Relaxed surfaces of GeSnTe2 (R3m)

Miller indices refer to the conventional cell with roughly a = 4.2 Å, c = 26.1 Å. A slab's termination, or an adsorbate's site, needn't be the most stable one. Unless it was free, the lattice is the bulk crystal's, which may come from another functional.

A (0001) slab (2 Ge, 2 Sn and 4 Te atoms), relaxed in r2SCAN with the first 4 atoms held:
8
Lattice="4.1636 0 0 -2.0818 3.6057 0 0 0 28.1094" pbc="T T F"
Ge 0 2.404 10.832
Te 0 0 12.236
Te 0 2.404 15.874
Sn 0 0 17.52
Te 0 0 7.151
Sn 2.082 1.202 8.791
Ge 2.082 1.202 19.561
Te 0 2.404 20.961

A (11-20) slab (7 Ge, 7 Sn and 14 Te atoms), relaxed in r2SCAN:
28
Lattice="7.2115 0 0 2.4038 8.7337 0 0 0 26.7707" pbc="T T F"
Te 4.93 1.824 6.918
Sn 2.732 3.56 7.278
Te 4.74 6.818 7.318
Ge 6.906 5.326 7.481
Te 1.312 1.694 9.116
Sn 6.081 3.182 9.055
Ge 3.515 5.499 9.242
Te 8.329 6.826 9.314
Te 4.839 1.715 11.249
Sn 2.388 3.289 11.289
Ge 7.197 5.362 11.341
Te 4.767 6.743 11.355
Te 1.2 1.634 13.385
Sn 6.015 3.304 13.385
Ge 3.586 5.31 13.385
Te 8.389 6.763 13.385
Ge 7.197 5.362 15.43
Te 4.767 6.743 15.415
Te 4.839 1.715 15.521
Sn 2.388 3.289 15.482
Ge 3.515 5.499 17.529
Te 8.329 6.826 17.457
Te 1.312 1.694 17.654
Sn 6.081 3.182 17.716
Ge 6.906 5.326 19.29
Sn 2.732 3.56 19.493
Te 4.74 6.818 19.453
Te 4.93 1.824 19.853

A (0 1 -1 11) slab (7 Ge, 7 Sn and 14 Te atoms), relaxed in r2SCAN with the first 12 atoms held:
28
Lattice="4.1636 0 0 2.0818 15.8453 0 0 0 28.4689" pbc="T T F"
Te 4.164 8.558 11.392
Sn 2.082 1.643 11.826
Ge 4.164 3.773 12.871
Te 4.164 12.569 13.102
Te 2.082 5.55 13.379
Sn 2.082 14.48 13.814
Ge 2.082 0.765 14.858
Te 2.082 9.561 15.09
Te 4.164 2.541 15.367
Sn 4.164 11.471 15.801
Ge 2.082 13.601 16.845
Te 4.164 6.552 17.077
Te 4.164 5.943 7.212
Sn 2.082 7.709 8.234
Ge 4.164 10.036 8.972
Te 2.082 2.721 9.112
Te 2.082 11.604 9.641
Sn 4.164 4.618 9.839
Ge 2.082 6.821 10.934
Te 2.082 15.576 11.124
Te 4.164 15.385 17.347
Sn 2.082 8.378 17.728
Ge 4.164 10.71 18.783
Te 2.082 3.403 19.119
Te 2.082 12.446 19.337
Sn 4.164 5.178 19.811
Ge 2.082 7.744 20.455
Te 4.164 9.385 21.196

A (10-14) slab (5 Ge, 5 Sn and 10 Te atoms), relaxed in r2SCAN with the first 8 atoms held:
20
Lattice="4.1636 0 0 0 9.9695 0 0 0 29.3725" pbc="T T F"
Ge 0 4.722 12.029
Te 2.082 0.908 12.756
Te 0 7.111 13.458
Sn 2.082 3.51 14.068
Ge 2.082 6.461 15.187
Te 0 2.647 15.915
Te 2.082 8.85 16.616
Sn 0 5.248 17.227
Te 0 4.043 7.17
Sn 2.082 0.692 7.675
Ge 2.082 3.313 8.701
Te 0 9.4 9.29
Te 2.082 5.465 10.362
Sn 0 1.838 10.929
Ge 0 8.138 18.299
Te 2.082 4.453 19.096
Te 0 0.5 19.712
Sn 2.082 6.86 20.719
Ge 2.082 9.567 21.277
Te 0 6.18 22.45
